Relaxed point defects in AgScMg6S8 (Fm-3m)

Each is one defect in a periodic cell, named by the atoms that it adds and removes. Nearby atoms may have rearranged, and its site needn't be the most stable one. Unless it was free, the lattice is the bulk crystal's, which may come from another functional.

Ag in place of one S atom (Ag5Mg24S31Sc4, charge -1, atomic moments summing to 1 μB), loosely relaxed in r2SCAN:
64
Lattice="0 10.5088 0 -10.5088 0 0 0 0 10.5088" pbc="T T T"
Mg -2.661 7.879 -0.001
S -2.85 10.492 0
Ag -0.328 10.499 0.001
Mg -10.482 2.611 2.613
Mg -5.243 2.611 2.608
S -2.607 2.618 2.634
Mg -2.618 5.242 2.62
S -0.003 5.245 2.561
Mg -7.869 5.252 2.645
Mg -10.486 7.877 2.614
Mg -5.25 7.888 2.604
S -2.613 7.87 2.629
S -5.243 10.505 2.581
Mg -2.662 10.5 2.613
S -7.869 2.684 2.68
S -5.227 5.248 2.684
S -7.872 7.82 2.677
Mg -7.834 10.504 2.677
S -0.02 10.498 2.687
S 0 2.557 5.248
S -5.228 2.691 5.245
Ag -10.476 5.244 5.249
S -7.798 5.248 5.245
S -2.665 5.244 5.247
Sc -5.234 5.251 5.245
Mg -7.869 7.848 5.245
S -5.228 7.809 5.243
S -0.003 7.937 5.246
S -7.954 10.501 5.247
Ag -5.266 10.504 5.224
Sc -0.014 10.502 5.249
Mg -7.867 2.648 5.25
Mg -2.615 2.613 5.252
Mg -2.619 7.87 5.257
S -2.559 10.494 5.259
S -7.864 2.679 7.818
Mg -7.866 5.247 7.846
S -5.227 5.246 7.805
S -7.868 7.817 7.812
S -10.504 10.499 7.834
Mg -7.8 10.503 7.811
Mg -10.475 2.612 7.88
Mg -5.238 2.614 7.877
S -2.601 2.63 7.87
Mg -2.615 5.248 7.879
S 0.001 5.243 7.937
Mg -10.482 7.879 7.882
Mg -5.243 7.883 7.88
S -2.607 7.865 7.881
S -5.21 10.502 7.885
Mg -2.637 10.501 7.893
Sc -5.548 0.021 10.472
S -5.213 2.607 10.497
Mg -2.64 2.602 10.506
Mg -7.804 2.682 10.501
S 0.001 2.667 10.501
S -7.953 5.247 10.5
S -2.559 5.234 10.506
Sc -0.012 5.249 10.504
Ag -5.264 5.269 10.496
Mg -7.834 7.817 10.5
S -0.021 7.809 10.502
S -5.244 7.914 10.496
Ag -8.156 10.504 10.498

Ag in place of one S atom (Ag5Mg24S31Sc4, charge -3), loosely relaxed in r2SCAN:
64
Lattice="0 10.5088 0 -10.5088 0 0 0 0 10.5088" pbc="T T T"
Mg -2.63 2.602 0.004
S -0.038 2.681 0
S -2.576 5.223 0.007
Mg -2.643 7.875 0.003
S -2.857 10.497 0.01
Ag -0.312 10.5 0.007
Mg -7.825 0.007 2.589
S -5.174 0.001 2.608
Mg -10.458 2.612 2.61
Mg -5.244 2.606 2.603
Mg -2.607 5.248 2.62
S -0.004 5.258 2.569
Mg -10.456 7.904 2.601
Mg -5.24 7.907 2.598
S -2.596 7.865 2.644
Mg -2.642 10.505 2.629
S -0.051 0.001 2.705
S -2.593 2.635 2.661
S -7.864 2.756 2.732
Mg -7.857 5.265 2.652
S -5.199 5.252 2.696
S -7.854 7.777 2.728
S -7.963 0.004 5.241
Ag -5.301 0 5.237
Mg -7.861 2.662 5.249
S -7.77 5.258 5.247
Mg -7.858 7.853 5.241
S -0.005 7.938 5.247
Sc -0.025 0 5.251
Mg -2.61 2.609 5.262
S -0.004 2.57 5.256
S -5.209 2.701 5.252
Ag -10.448 5.255 5.252
Sc -5.226 5.256 5.25
S -2.65 5.251 5.255
S -5.201 7.809 5.252
Mg -2.608 7.884 5.26
S -2.575 10.5 5.284
S -0.037 0 7.828
S -7.859 2.741 7.766
Mg -7.861 5.256 7.844
S -5.207 5.255 7.805
S -7.862 7.771 7.75
Mg -7.791 0.005 7.91
Mg -10.456 2.611 7.898
Mg -5.238 2.608 7.899
S -2.594 2.646 7.86
Mg -2.608 5.245 7.898
S -0.003 5.252 7.934
S -2.593 7.845 7.874
Mg -10.456 7.897 7.894
Mg -5.243 7.903 7.9
S -5.157 10.508 7.881
Mg -2.629 10.502 7.908
Sc -5.638 0.03 10.476
Mg -7.794 2.594 10.5
S -5.16 2.624 10.507
S -7.964 5.265 10.503
Ag -5.302 5.27 10.507
Sc -0.024 5.255 10.505
S -0.053 7.799 10.505
Mg -7.824 7.915 10.501
S -5.175 7.9 10.504
Ag -8.132 10.507 10.504

Ag in place of one S atom (Ag5Mg24S31Sc4, charge +2, atomic moments summing to 0.6 μB), relaxed in r2SCAN:
64
Lattice="0 10.5088 0 -10.5088 0 0 0 0 10.5088" pbc="T T T"
Mg -2.615 2.67 0.001
Mg -7.854 2.855 0
Mg -2.623 7.84 0.001
S -2.653 10.5 0.007
S -5.315 0 2.529
S -10.456 -0.001 2.648
S -7.883 2.587 2.585
Mg -5.253 2.637 2.638
S -2.629 2.61 2.609
Mg -0.002 2.643 2.639
S -10.5 5.254 2.556
Mg -2.628 5.254 2.641
S -7.885 7.922 2.585
Mg -5.253 7.87 2.636
S -2.628 7.896 2.612
Mg -0.002 7.865 2.638
Mg -7.885 5.253 2.65
S -5.267 5.253 2.677
Mg -2.623 10.507 2.665
Mg -7.85 0 2.849
Sc -0.004 0 5.249
Ag -0.016 5.259 5.241
S -7.936 0 5.253
S -2.554 0 5.252
S -10.499 2.557 5.253
Mg -2.626 2.642 5.254
Mg -7.881 2.653 5.253
S -5.264 2.679 5.252
S -7.826 5.253 5.253
Sc -5.249 5.253 5.253
S -2.688 5.25 5.254
S -5.266 7.827 5.253
Mg -7.884 7.855 5.254
Mg -2.627 7.863 5.254
S -10.499 7.953 5.251
Ag -5.196 10.508 5.256
Mg -7.852 10.506 7.654
S -5.264 5.253 7.829
Mg -2.616 10.506 7.838
S -7.882 2.583 7.924
Mg -5.253 2.638 7.868
S -2.628 2.606 7.901
Mg -0.001 2.642 7.865
S -10.499 5.253 7.946
Mg -7.882 5.254 7.853
Mg -2.627 5.253 7.863
S -7.883 7.92 7.92
Mg -5.253 7.867 7.87
S -2.629 7.898 7.897
Mg -0.002 7.865 7.864
S -10.457 10.507 7.854
S -5.313 10.506 7.98
Ag -8.039 0.008 10.504
Sc -5.091 0 10.506
Ag -0.142 0.006 10.499
S -5.313 2.525 10.507
S -10.46 2.659 10.507
S -7.935 5.255 10.506
Ag -5.198 5.251 10.506
S -2.554 5.254 10.505
Sc -0.003 5.258 10.506
Mg -7.852 7.659 10.507
S -10.46 7.851 10.507
S -5.314 7.978 10.506

Ag in place of one S atom (Ag5Mg24S31Sc4, charge -2, atomic moments summing to 0.5 μB), loosely relaxed in r2SCAN:
64
Lattice="0 10.5088 0 -10.5088 0 0 0 0 10.5088" pbc="T T T"
S -2.562 5.232 0.006
Sc -0.015 5.25 0
S -0.042 7.797 0.014
S -5.214 7.914 0.002
Mg -2.654 7.88 0.008
S -2.854 10.495 0.012
Ag -0.317 10.496 0.009
Mg -7.835 7.879 0.076
Mg -10.463 2.601 2.603
Mg -5.239 2.603 2.597
S -2.595 2.624 2.646
Mg -7.861 5.227 2.648
Mg -2.61 5.243 2.625
S -0.002 5.24 2.568
Mg -10.47 7.881 2.625
Mg -5.239 7.893 2.613
S -2.603 7.864 2.642
Mg -7.832 10.43 2.626
S -5.208 10.505 2.595
Mg -2.652 10.498 2.626
S -7.858 2.682 2.673
S -5.212 5.243 2.694
S -7.858 7.758 2.746
S -0.041 10.493 2.708
S -7.958 0.001 5.248
Ag -5.288 0.003 5.231
S -0.001 2.564 5.243
Mg -7.862 2.658 5.221
S -5.215 2.701 5.239
S -7.783 5.259 5.247
Sc -5.228 5.256 5.25
Mg -2.611 2.615 5.256
Ag -10.46 5.254 5.253
S -2.655 5.252 5.255
S -5.213 7.811 5.262
Mg -7.862 7.858 5.278
Mg -2.611 7.881 5.263
S -0.003 7.94 5.266
S -2.563 10.5 5.275
Sc -0.019 10.506 5.256
S -7.853 2.758 7.749
S -0.009 0.01 7.837
Mg -7.86 5.286 7.848
S -5.214 5.267 7.806
S -7.858 7.832 7.824
S -5.172 0.014 7.881
Mg -2.627 -0.001 7.907
Mg -7.783 0.09 7.867
Mg -10.458 2.628 7.878
Mg -5.226 2.627 7.879
S -2.588 2.643 7.865
Mg -2.609 5.251 7.892
S 0 5.263 7.941
Mg -10.463 7.903 7.906
Mg -5.24 7.91 7.903
S -2.595 7.859 7.883
Mg -7.786 2.64 10.416
Ag -8.137 0.01 10.496
Sc -5.594 0.035 10.47
S -5.176 2.623 10.492
Mg -2.628 2.601 10.507
S -0.01 2.671 10.496
S -7.957 5.258 10.504
Ag -5.284 5.277 10.504

Ag in place of one Mg atom (Ag5Mg23S32Sc4, charge -1), loosely relaxed in r2SCAN:
64
Lattice="0 10.5088 0 -10.5088 0 0 0 0 10.5088" pbc="T T T"
Ag -0.001 0.016 0
Mg -7.903 2.622 0.013
Mg -2.612 2.619 0.014
Sc -10.506 5.234 0.016
Ag -5.252 5.23 0.015
Mg -7.893 7.878 0.001
Mg -2.619 7.876 0.002
S -5.258 10.485 2.549
Mg -7.902 0.015 2.611
Mg -2.613 0.016 2.612
S -7.766 2.628 2.62
Mg -5.258 2.625 2.62
S -2.749 2.626 2.625
Ag -0.011 2.614 2.624
Mg -7.904 5.236 2.626
Mg -2.611 5.237 2.627
S 0 5.377 2.56
S -7.861 7.881 2.624
Mg -5.255 7.88 2.619
S -2.648 7.881 2.624
Mg 0 7.878 2.62
S -5.257 5.276 2.696
S -0.006 10.38 2.68
S -7.946 0.006 5.241
Ag -5.259 0.021 5.226
S -2.568 0.003 5.242
Sc -0.004 0.023 5.226
Mg -7.902 2.637 5.233
Mg -2.612 2.633 5.234
Ag -0.001 5.246 5.238
Mg -7.893 7.888 5.246
Mg -2.619 7.885 5.247
S -5.257 2.704 5.269
S -7.817 5.263 5.253
Sc -5.255 5.259 5.255
S -2.692 5.259 5.253
S -5.256 7.826 5.256
S -0.002 7.945 5.273
S -0.005 2.566 5.372
S -5.256 5.264 7.825
S -0.002 10.482 7.815
Mg -7.893 0.004 7.868
Mg -2.619 0.004 7.868
S -7.861 2.626 7.877
Mg -5.254 2.627 7.873
S -2.646 2.628 7.88
Mg 0.001 2.628 7.876
Mg -7.893 5.249 7.878
Mg -2.619 5.25 7.878
S -0.002 5.283 7.937
S -7.872 7.882 7.877
Mg -5.255 7.882 7.874
S -2.639 7.88 7.88
Mg -0.001 7.883 7.873
S -5.256 10.5 7.927
S -0.001 2.69 10.379
S -5.258 2.553 10.477
S -2.565 5.249 10.505
S -7.939 5.252 10.503
S -0.002 7.821 10.473
S -5.256 7.932 10.491
S -7.821 10.503 10.493
Sc -5.255 10.502 10.498
S -2.689 10.501 10.494

Mg in place of one S atom (Ag4Mg25S31Sc4, charge +2), loosely relaxed in r2SCAN:
64
Lattice="0 10.5088 0 -10.5088 0 0 0 0 10.5088" pbc="T T T"
Ag -1.132 1.138 1.105
S -10.464 5.272 2.531
S -5.295 10.485 2.519
S -7.847 2.605 2.604
Mg -5.245 2.614 2.622
S -2.62 2.623 2.629
S -5.193 5.215 2.649
Mg -7.797 5.257 2.611
Mg -2.591 5.262 2.619
Mg -10.453 7.836 2.64
Mg -5.236 7.815 2.608
S -7.823 7.85 2.6
S -2.592 7.874 2.615
S -10.314 10.375 2.687
Mg -7.79 10.475 2.694
Mg -10.331 2.824 2.826
Mg -2.833 10.356 2.808
S -5.192 2.652 5.216
S -7.765 5.222 5.22
Sc -5.195 5.23 5.227
S -2.625 5.217 5.221
Ag -10.443 5.254 5.249
Mg -7.822 7.838 5.235
S -5.199 7.795 5.224
S -7.889 10.488 5.238
Ag -5.198 10.471 5.249
S -10.468 2.532 5.275
Mg -7.795 2.613 5.255
Mg -2.593 2.612 5.266
Mg -2.577 7.823 5.263
S -10.457 7.929 5.252
Sc -10.436 10.471 5.293
S -2.497 10.488 5.278
Mg -7.765 10.488 7.737
Mg -10.448 2.643 7.833
S -7.814 2.601 7.848
Mg -5.232 2.607 7.813
Mg -7.819 5.239 7.833
S -5.195 5.222 7.797
Mg -2.575 5.26 7.823
Mg -10.455 7.845 7.838
Mg -5.205 7.843 7.844
S -2.588 2.607 7.882
S -10.458 5.258 7.925
S -7.827 7.869 7.867
S -2.577 7.859 7.863
S -10.416 10.494 7.937
S -5.255 10.487 7.934
Mg -2.593 10.477 7.868
Mg -9.516 10.361 10.34
S -10.286 2.69 10.36
Mg -2.844 2.827 10.359
S -2.777 10.367 10.398
S -5.292 2.513 10.492
Mg -7.782 2.708 10.477
S -7.885 5.247 10.483
Sc -10.432 5.308 10.469
Ag -5.2 5.253 10.472
S -2.494 5.274 10.489
Mg -7.764 7.753 10.487
S -10.413 7.937 10.489
S -5.255 7.93 10.483
Mg -2.595 7.857 10.486
Sc -5.318 10.465 10.463

Mg in place of one S atom (Ag4Mg25S31Sc4, charge +4), relaxed in r2SCAN:
64
Lattice="0 10.5088 0 -10.5088 0 0 0 0 10.5088" pbc="T T T"
Ag -1.316 1.419 1.409
S -5.309 10.481 2.449
S -10.439 5.278 2.502
S -7.824 7.909 2.524
S -10.268 10.382 2.532
S -7.791 2.556 2.551
Mg -5.261 2.638 2.639
S -5.226 5.244 2.647
Mg -7.786 5.291 2.622
Mg -2.6 5.27 2.643
Mg -10.447 7.83 2.616
Mg -5.245 7.807 2.607
S -2.582 7.856 2.582
S -2.758 2.725 2.742
Mg -7.774 10.476 2.824
Mg -10.195 2.889 2.885
Mg -2.896 10.289 2.886
S -5.226 2.648 5.244
Ag -10.471 5.236 5.234
S -7.783 5.225 5.224
Sc -5.204 5.237 5.235
S -2.634 5.24 5.242
Mg -7.812 7.821 5.227
S -5.209 7.818 5.219
S -10.433 7.921 5.212
Sc -10.434 10.446 5.182
S -7.882 10.477 5.22
S -10.436 2.501 5.275
Mg -7.785 2.624 5.289
Mg -2.596 2.641 5.275
Mg -2.575 7.804 5.264
Ag -5.159 10.487 5.266
S -2.478 10.483 5.268
Mg -7.773 10.47 7.614
Mg -10.444 2.618 7.826
Mg -5.242 2.609 7.809
Mg -7.812 5.231 7.819
S -5.209 5.22 7.818
Mg -2.576 5.266 7.805
Mg -10.444 7.792 7.79
Mg -5.203 7.828 7.829
S -10.374 10.46 7.841
Mg -2.595 10.466 7.781
S -7.821 2.525 7.911
S -2.58 2.58 7.854
S -10.436 5.214 7.919
S -7.825 7.917 7.915
S -2.567 7.867 7.865
S -5.265 10.474 7.973
Mg -2.885 2.886 10.283
Mg -0.026 10.265 10.265
S -10.263 2.536 10.375
Sc -10.434 5.188 10.446
Sc -4.948 10.448 10.446
S -2.527 10.368 10.378
S -5.299 2.449 10.481
Mg -7.767 2.827 10.474
S -7.884 5.222 10.475
Ag -5.169 5.252 10.489
S -2.479 5.267 10.482
Mg -7.772 7.617 10.468
S -10.373 7.842 10.458
Mg -2.602 7.779 10.47
S -5.26 7.969 10.472

Mg in place of one S atom (Ag4Mg25S31Sc4, charge -2), loosely relaxed in r2SCAN:
64
Lattice="0 10.5088 0 -10.5088 0 0 0 0 10.5088" pbc="T T T"
S -10.502 2.641 0.003
S -5.182 2.618 0
Mg -2.646 2.6 0.004
Mg -7.713 2.672 0.007
S -2.556 5.232 0.009
Mg -2.658 7.883 0.002
S -3.007 10.491 0.014
S -5.194 0.004 2.605
Mg -10.443 2.628 2.625
Mg -5.222 2.613 2.61
S -2.575 2.626 2.647
Mg -2.598 5.249 2.629
S -10.501 5.259 2.561
Mg -10.44 7.89 2.616
Mg -5.224 7.904 2.603
S -2.579 7.874 2.633
Mg -2.657 10.505 2.621
Mg -7.731 0.019 2.658
S -0.004 0.001 2.655
S -7.849 2.748 2.734
Mg -7.84 5.265 2.665
S -5.186 5.253 2.696
S -7.84 7.782 2.722
S -7.963 0.001 5.247
Ag -5.286 0.001 5.234
Sc -0.018 0.001 5.245
S -7.77 5.256 5.248
Mg -7.84 7.841 5.241
S -10.5 7.948 5.248
S -10.501 2.562 5.258
Mg -2.599 2.614 5.261
Mg -7.844 2.672 5.255
S -5.192 2.701 5.253
S -2.642 5.249 5.257
Ag -10.446 5.255 5.253
Sc -5.214 5.256 5.251
S -5.186 7.81 5.253
Mg -2.598 7.876 5.258
S -2.555 10.497 5.275
S -7.845 2.733 7.773
Mg -7.843 5.251 7.834
S -5.19 5.253 7.806
S -7.85 7.772 7.758
Mg -7.71 10.504 7.831
Mg -10.44 2.62 7.887
Mg -5.223 2.61 7.897
S -2.578 2.635 7.872
S -10.5 5.249 7.942
Mg -2.598 5.246 7.894
Mg -10.442 7.881 7.88
Mg -5.226 7.896 7.894
S -2.575 7.859 7.88
S -10.499 10.504 7.868
S -5.179 10.505 7.886
Mg -2.645 10.502 7.909
Mg -8.498 0.01 10.491
Sc -5.844 0.022 10.484
Ag -0.568 0.001 10.507
S -7.961 5.259 10.505
Ag -5.286 5.271 10.506
Sc -0.015 5.258 10.505
Mg -7.731 7.846 10.494
S -0.007 7.846 10.506
S -5.196 7.903 10.502

Mg in place of one S atom (Ag4Mg25S31Sc4, charge -4), loosely relaxed in r2SCAN:
64
Lattice="0 10.5088 0 -10.5088 0 0 0 0 10.5088" pbc="T T T"
Mg -2.649 2.607 0
Ag -5.322 5.187 0.049
Mg -7.901 7.86 0
Mg -7.841 2.668 0.078
S -0.125 5.4 2.488
S -0.217 10.292 2.453
S -5.109 10.383 2.488
Mg -5.516 2.586 2.611
S -2.789 2.647 2.608
Mg -7.922 4.993 2.611
Mg -2.725 5.261 2.62
S -7.862 7.72 2.608
Mg -5.248 7.784 2.62
S -2.718 7.792 2.617
Mg -0.069 7.891 2.636
Mg -2.618 10.44 2.636
S -5.273 5.235 2.724
Mg -8.299 2.21 2.807
Mg -0.333 2.899 2.769
Mg -7.609 10.175 2.768
Sc -10.029 0.481 4.752
S -2.471 0.028 5.225
Ag -5.135 0.061 5.172
Ag -10.448 5.374 5.172
Mg -2.566 7.943 5.235
S -10.48 8.038 5.225
Mg -2.701 2.598 5.328
S -5.202 2.734 5.338
S -7.775 5.307 5.338
Sc -5.222 5.287 5.293
S -2.695 5.295 5.269
Mg -7.91 7.807 5.328
S -5.213 7.814 5.269
Mg -7.817 2.692 5.416
S -0.269 2.796 5.47
S -7.714 10.24 5.47
S -10.46 0.049 7.731
Mg -2.541 0.007 7.815
S -2.616 7.893 7.847
Mg -10.503 7.968 7.815
Mg -5.26 2.601 7.915
Mg -0.078 2.628 7.926
Mg -7.908 5.249 7.915
S -5.241 5.267 7.855
Mg -2.623 5.263 7.856
S -0.033 5.321 7.907
Mg -5.246 7.885 7.856
Mg -7.881 10.431 7.926
S -5.187 10.475 7.907
S -7.876 2.633 7.96
S -2.713 2.635 7.952
S -7.874 7.796 7.952
Ag -10.376 0.132 10.435
S -0.087 2.774 10.438
Sc -0.068 5.299 10.432
S -0.025 7.844 10.444
S -7.735 10.422 10.438
Sc -5.209 10.442 10.432
S -2.665 10.483 10.444
S -5.223 2.507 10.48
S -8.002 5.286 10.48
S -2.626 5.291 10.468
S -5.218 7.884 10.468
Mg -2.602 7.906 10.489

Mg in place of one S atom (Ag4Mg25S31Sc4, charge +3, atomic moments summing to 0.3 μB), loosely relaxed in r2SCAN:
64
Lattice="0 10.5088 0 -10.5088 0 0 0 0 10.5088" pbc="T T T"
Ag -1.261 1.329 1.295
S -10.446 5.276 2.52
S -5.289 10.486 2.489
S -7.811 2.579 2.577
Mg -5.247 2.63 2.635
Mg -7.784 5.277 2.616
Mg -2.595 5.266 2.634
Mg -10.447 7.831 2.633
Mg -5.238 7.815 2.607
S -7.821 7.884 2.561
S -2.581 7.859 2.606
S -10.297 10.38 2.612
S -2.696 2.688 2.702
S -5.208 5.236 2.65
Mg -7.779 10.475 2.762
Mg -10.248 2.868 2.871
Mg -2.859 10.312 2.86
S -5.207 2.653 5.235
Ag -10.453 5.248 5.245
S -7.771 5.226 5.223
Sc -5.198 5.231 5.23
S -2.627 5.234 5.236
Mg -7.811 7.835 5.231
S -5.199 7.802 5.223
S -10.439 7.922 5.231
Sc -10.429 10.457 5.243
S -7.878 10.487 5.241
S -10.447 2.521 5.279
Mg -7.782 2.618 5.275
Mg -2.594 2.629 5.27
Mg -2.572 7.816 5.266
Ag -5.176 10.48 5.253
S -2.487 10.488 5.274
Mg -7.775 10.478 7.711
Mg -10.443 2.636 7.826
Mg -5.237 2.607 7.811
Mg -7.809 5.235 7.831
S -5.196 5.222 7.804
Mg -2.571 5.268 7.815
Mg -10.453 7.817 7.812
Mg -5.202 7.838 7.839
Mg -2.587 10.472 7.824
S -7.816 2.565 7.881
S -2.581 2.601 7.862
S -10.442 5.236 7.919
S -7.827 7.889 7.886
S -2.57 7.86 7.86
S -10.401 10.476 7.893
S -5.247 10.481 7.948
Mg -2.868 2.874 10.305
Mg -10.075 10.336 10.329
S -10.277 2.615 10.364
S -2.6 10.359 10.38
S -5.286 2.485 10.49
Mg -7.774 2.767 10.474
S -7.877 5.245 10.483
Sc -10.425 5.251 10.456
Ag -5.183 5.253 10.481
S -2.485 5.272 10.488
Mg -7.771 7.718 10.475
Mg -2.59 7.816 10.478
S -10.399 7.894 10.477
S -5.244 7.944 10.478
Sc -5.096 10.453 10.453

Mg in place of one S atom (Ag4Mg25S31Sc4, charge +1, atomic moments summing to 0.5 μB), relaxed in r2SCAN:
64
Lattice="0 10.5088 0 -10.5088 0 0 0 0 10.5088" pbc="T T T"
Mg -7.729 7.74 0.047
S -10.41 7.921 0.002
Ag -1.096 1.014 0.979
S -10.469 5.267 2.532
S -5.31 10.492 2.538
S -7.837 2.595 2.594
Mg -5.221 2.608 2.605
S -2.577 2.589 2.603
Mg -7.797 5.224 2.618
Mg -2.591 5.237 2.618
Mg -5.23 7.826 2.599
S -2.585 7.86 2.625
S -5.184 5.213 2.662
Mg -10.446 7.846 2.65
S -7.823 7.789 2.671
S -10.308 10.388 2.697
Mg -7.79 10.415 2.698
Mg -10.35 2.779 2.776
Mg -2.845 10.366 2.767
Mg -7.795 2.623 5.221
Mg -2.589 2.611 5.24
S -5.183 2.664 5.212
S -7.763 5.228 5.224
Sc -5.195 5.235 5.232
S -2.622 5.222 5.225
Ag -10.436 5.252 5.249
S -5.189 7.793 5.233
S -7.908 10.49 5.247
Ag -5.204 10.474 5.236
S -10.468 2.531 5.27
Mg -7.813 7.836 5.264
Mg -2.575 7.836 5.263
S -10.453 7.936 5.271
Sc -10.445 10.478 5.295
S -2.49 10.493 5.284
Mg -7.735 0.056 7.742
Mg -5.223 2.605 7.825
Mg -10.438 2.65 7.848
S -7.816 2.673 7.785
S -5.185 5.232 7.79
Mg -7.813 5.264 7.835
Mg -2.574 5.264 7.835
S -2.576 2.618 7.862
S -10.456 5.27 7.932
Mg -10.45 7.865 7.864
S -7.827 7.888 7.885
Mg -5.202 7.862 7.863
S -2.569 7.856 7.857
S -10.404 10.507 7.928
S -5.232 10.493 7.904
Mg -2.607 10.481 7.931
Mg -9.335 10.323 10.336
S -10.283 2.71 10.386
Mg -7.767 2.675 10.407
Mg -2.838 2.786 10.36
S -2.926 10.396 10.432
S -5.283 2.556 10.49
S -7.904 5.24 10.488
Sc -10.439 5.313 10.475
Ag -5.207 5.262 10.471
S -2.484 5.275 10.497
S -5.23 7.911 10.488
Mg -2.609 7.909 10.489
Sc -5.645 10.482 10.451

Mg in place of one S atom (Ag4Mg25S31Sc4, charge -1, atomic moments summing to 0.4 μB), loosely relaxed in r2SCAN:
64
Lattice="0 10.5088 0 -10.5088 0 0 0 0 10.5088" pbc="T T T"
S -2.538 5.238 0.006
Sc -0.002 5.256 0.001
S -10.492 7.856 0.016
S -5.23 7.912 0.004
Mg -2.671 7.887 0.012
S -3.02 10.488 0.018
Mg -7.747 7.799 0.093
Mg -10.446 2.614 2.614
Mg -5.224 2.604 2.602
S -2.575 2.61 2.628
S -10.495 5.239 2.56
Mg -2.598 5.238 2.633
Mg -10.45 7.864 2.641
Mg -5.218 7.885 2.621
S -2.579 7.868 2.639
S -10.492 10.49 2.648
S -5.227 10.502 2.596
Mg -2.671 10.495 2.618
S -7.846 2.668 2.663
Mg -7.842 5.222 2.661
S -5.195 5.241 2.693
S -7.844 7.76 2.745
Mg -7.747 10.415 2.702
Ag -5.264 0.002 5.229
S -10.495 2.557 5.241
Mg -7.841 2.667 5.217
S -5.195 2.697 5.239
S -7.78 5.257 5.249
S -7.953 10.508 5.247
Mg -2.598 2.619 5.251
S -2.642 5.248 5.257
Ag -10.451 5.254 5.253
Sc -5.215 5.255 5.252
Mg -7.842 7.845 5.284
S -5.195 7.812 5.264
S -10.495 7.949 5.267
Mg -2.599 7.873 5.269
S -2.54 10.5 5.268
Sc -0.005 10.506 5.251
Mg -7.713 0.103 7.781
S -7.842 2.755 7.752
Mg -7.84 5.289 7.838
S -5.194 5.267 7.81
S -7.846 7.842 7.838
S -10.46 0.011 7.884
S -5.198 0.014 7.891
Mg -2.65 -0.001 7.907
Mg -10.443 2.642 7.864
Mg -5.21 2.632 7.874
S -2.573 2.631 7.877
S -10.494 5.265 7.949
Mg -2.597 5.256 7.887
Mg -10.447 7.892 7.893
Mg -5.224 7.904 7.902
S -2.576 7.878 7.898
Mg -7.717 2.725 10.404
Mg -8.556 0.021 10.48
Sc -5.801 0.023 10.482
Ag -0.601 0.012 10.499
S -10.46 2.628 10.494
S -5.202 2.613 10.492
Mg -2.653 2.601 10.508
S -7.951 5.258 10.507
Ag -5.258 5.276 10.504

Mg in place of one S atom (Ag4Mg25S31Sc4, charge -3, atomic moments summing to 0.5 μB), relaxed in r2SCAN:
64
Lattice="0 10.5088 0 -10.5088 0 0 0 0 10.5088" pbc="T T T"
S -7.728 0.031 0.01
Mg -2.574 2.629 0.02
S -10.479 2.779 0.011
Mg -7.88 7.935 0.02
Mg -8.542 1.967 2.294
Mg -5.638 2.493 2.53
Mg -8.016 4.871 2.53
S -0.112 5.5 2.518
S -5.009 10.398 2.518
Mg -2.523 0.002 2.628
S -2.695 2.674 2.622
Mg -2.741 5.276 2.592
S -7.834 7.814 2.623
Mg -5.232 7.768 2.591
S -2.676 7.832 2.636
Mg -10.506 7.986 2.628
S -0.051 10.459 2.589
S -5.318 5.192 2.666
Mg -0.295 3.098 3.101
Mg -7.411 10.214 3.101
Sc -10.275 0.233 5.095
Mg -8.017 2.492 5.054
Ag -5.143 0.011 5.233
S -5.315 2.678 5.234
S -7.83 5.194 5.234
Sc -5.268 5.24 5.228
Ag -10.497 5.366 5.232
Mg -2.6 7.91 5.24
S -2.477 0.016 5.253
Mg -2.756 2.594 5.305
S -2.714 5.251 5.251
Mg -7.916 7.753 5.305
S -5.259 7.793 5.251
S -10.493 8.031 5.253
S -0.257 2.714 5.549
S -7.795 10.252 5.548
S -10.483 0.027 7.788
S -7.871 2.636 7.831
Mg -5.261 2.594 7.842
Mg -7.916 5.247 7.843
S -5.268 5.242 7.805
S -2.623 7.884 7.845
Mg -2.567 0.008 7.854
S -2.69 2.638 7.935
Mg -2.644 5.256 7.852
S -0.038 5.316 7.924
S -7.869 7.818 7.935
Mg -10.499 7.943 7.854
Mg -5.251 7.866 7.852
S -5.194 10.472 7.925
Mg -0.033 2.642 8.002
Mg -7.868 10.475 8.001
Mg -7.663 2.847 10.335
S -5.144 2.535 10.442
S -7.974 5.366 10.442
Ag -10.397 0.111 10.475
Ag -5.289 5.22 10.505
S -2.596 5.299 10.467
Sc -0.033 5.316 10.462
S -5.212 7.913 10.467
Mg -2.599 7.911 10.499
S -0.016 7.884 10.469
Sc -5.191 10.475 10.462
S -2.624 10.494 10.469
